Computed properties of Sc3CuO6 (P-1)

This crystal was built from Lu3CuO6 (P-1; itself a constructed crystal) by replacing Lu by Sc.

How was it computed?
Structure relaxed by HSE06 in the program VASP. Relaxed separately: r2SCAN (VASP), the machine-learned potential MACE-MPA-0+D3(BJ) and PBEsol (GPAW).

Computing times, on virtual CPUs of a shared Intel Xeon server
Method | k-points | One run
HSE06 (VASP) | 4×3×2 | not given
PBEsol (GPAW) | 8×5×4 | 8.9 min on 4 CPUs
r2SCAN (VASP) | 8×5×4 | not given
MACE-MPA-0+D3(BJ) | n/a | under 1 s on 1 CPU
One run is the wall time to compute the 10-atom cell from scratch, at fixed geometry with those k-points, plus any analysis of its bands, orbitals and charges, which differs between methods. Semilocal runs correct the energies, forces and stresses of HSE06 (VASP) for a coarse k-mesh, and a single run's time leaves them out.

The HSE06 k-mesh is coarse, which can put its gap about 0.1 eV off.

Where are the atoms?
Triclinic, P-1 (No. 2), with a = 3.264 Å, b = 5.138 Å, c = 6.613 Å, α = 89.5°, β = 78.0°, γ = 88.1°
O 2i (0.122, 0.186, 0.712), 2i (0.166, 0.687, 0.600), 2i (0.469, 0.258, 0.036)
Cu 1b (0, 0, 1/2)
Sc 1a (0, 0, 0), 2i (0.387, 0.534, 0.266)

Cu has 4 O at 1.82 to 1.84 Å.

What is known of its stability?
At 0 K, MACE-MPA-0+D3(BJ) finds no imaginary vibration in a supercell of 40 atoms.

What does the calculation predict?
Property | Method and value
Band gap (eV) | HSE06 gives 2.19, r2SCAN gives 0.99, PBEsol gives 0.73
Formation energy (eV/atom) | HSE06 gives −2.896, r2SCAN gives −3.044, MACE-MPA-0+D3(BJ) gives −2.948, PBEsol gives −2.815
Volume per atom (Å³) | HSE06 gives 10.84, r2SCAN gives 10.90, MACE-MPA-0+D3(BJ) gives 10.97, PBEsol gives 10.70
Bulk modulus (GPa) | MACE-MPA-0+D3(BJ) gives 173
Harmonic-mean electron mass (m_e) | r2SCAN gives 1.550, PBEsol gives 1.479

In HSE06 the valence edge is mainly O p.